Relaxed structures from a DFT study of gaseous Al(MeCp)Me2; name: dimethyl(methylcyclopentadienyl)aluminium

They can include metastable forms and fragments. An ion may have rearranged or come apart. Learned potentials proposed many of the starting structures.

The neutral form of Al(MeCp)Me2 (1 Al, 8 C and 13 H atoms, singlet), relaxed in ωB97X-D3(BJ):
22
pbc="F F F"
Al 0.42 0.481 0.448
C -0.979 0.43 -1.308
C -0.8 -0.902 -0.842
C -0.16 -2.033 -1.595
C -1.31 -0.951 0.485
C -1.903 0.315 0.786
C -1.701 1.162 -0.313
H -0.678 0.801 -2.289
H 0.31 -2.753 -0.911
H 0.61 -1.667 -2.289
H -0.918 -2.574 -2.186
H -1.308 -1.832 1.129
H -2.348 0.598 1.741
H -1.96 2.219 -0.365
C 2.138 -0.416 0.083
H 2.951 0.065 0.653
H 2.419 -0.373 -0.984
H 2.134 -1.485 0.36
C 0.696 2.001 1.66
H 1.145 1.64 2.604
H -0.2 2.586 1.915
H 1.44 2.691 1.221

The cation of Al(MeCp)Me2 (1 Al, 8 C and 13 H atoms, charge +1, doublet), relaxed in ωB97X-D3(BJ):
22
pbc="F F F"
Al 1.031 0.07 -0.356
C -1.037 -1.27 -0.202
C -1.425 -0.094 0.556
C -1.942 -0.072 1.943
C -1.233 1.054 -0.312
C -0.857 0.596 -1.566
C -0.733 -0.876 -1.496
H -1.045 -2.292 0.181
H -1.72 0.881 2.444
H -1.553 -0.912 2.534
H -3.043 -0.176 1.913
H -1.416 2.091 -0.028
H -0.691 1.198 -2.461
H -0.463 -1.523 -2.331
C 2.295 0.11 -1.825
H 1.872 0.009 -2.834
H 2.851 1.061 -1.775
H 3.027 -0.702 -1.672
C 1.434 0.192 1.538
H 2.529 0.296 1.622
H 1.141 -0.706 2.102
H 0.978 1.067 2.024

The anion of Al(MeCp)Me2 (1 Al, 8 C and 13 H atoms, charge -1, doublet), relaxed in ωB97X-D3(BJ):
22
pbc="F F F"
Al 0.218 -1.046 0.938
C -0.136 1.279 -1.635
C -0.992 0.247 -1.28
C -1.532 -0.829 -2.179
C -1.223 0.335 0.152
C -0.534 1.532 0.606
C 0.151 2.072 -0.472
H 0.297 1.425 -2.63
H -1.207 -1.828 -1.836
H -1.181 -0.69 -3.214
H -2.637 -0.839 -2.195
H -2.127 -0.053 0.634
H -0.528 1.904 1.634
H 0.835 2.925 -0.436
C 1.933 -0.993 -0.075
H 1.842 -1.405 -1.094
H 2.708 -1.576 0.458
H 2.288 0.05 -0.168
C 0.422 -0.685 2.903
H 1.076 0.194 3.069
H -0.548 -0.476 3.39
H 0.875 -1.543 3.432
